Relaxed point defects in AgGa5S8 (F-43m)

Each is one defect in a periodic cell, named by the atoms that it adds and removes. Nearby atoms may have rearranged, and its site needn't be the most stable one. Unless it was free, the lattice is the bulk crystal's, which may come from another functional.

P in place of one S atom (Ag4Ga20PS31, charge -1), relaxed in r2SCAN:
56
Lattice="0 10.2564 0 -10.2564 0 0 0 0 10.2564" pbc="T T T"
S -6.328 1.206 1.203
S -9.049 3.927 1.206
S -1.205 6.337 1.203
S -3.917 9.051 1.201
Ga -3.78 1.348 1.343
S -3.727 3.725 1.347
Ga -8.911 6.479 1.344
S -6.531 6.53 1.334
Ga -6.479 8.907 1.349
S -1.387 1.389 1.391
Ga -1.351 3.775 1.355
S -8.866 8.871 1.394
Ga -7.632 2.624 2.632
Ga -2.556 7.7 2.591
S -3.724 1.339 3.718
S -1.458 3.725 3.738
Ga -6.511 6.385 3.734
S -8.908 6.526 3.717
S -6.524 8.798 3.733
Ga -1.349 1.343 3.775
Ga -3.871 3.729 3.755
Ga -8.904 8.899 3.779
S -9.05 1.2 3.928
S -3.88 6.377 3.935
S -1.181 9.069 3.938
P -6.256 4.002 4.001
Ag -0.036 5.121 5.096
Ag -5.139 10.221 5.102
S -1.199 1.197 6.343
S -9.056 9.056 6.344
Ga -6.518 3.753 6.384
S -3.877 3.924 6.381
S -6.331 6.38 6.378
Ga -8.908 1.35 6.477
S -6.529 1.347 6.523
S -8.918 3.729 6.526
Ga -3.78 6.481 6.48
S -1.384 6.531 6.531
S -3.723 8.875 6.534
Ga -1.341 8.912 6.496
Ga -2.552 2.579 7.705
Ga -7.676 7.701 7.705
S -6.519 3.737 8.799
S -8.856 1.4 8.864
Ga -6.476 1.356 8.899
Ga -8.9 3.779 8.903
S -3.721 6.533 8.869
Ga -1.345 6.487 8.913
Ga -3.765 8.909 8.915
S -1.382 8.871 8.879
S -3.915 1.199 9.055
S -1.181 3.931 9.074
S -9.058 6.34 9.055
S -6.323 9.075 9.07
Ag -5.134 5.115 10.208
Ag -10.236 0.019 10.251
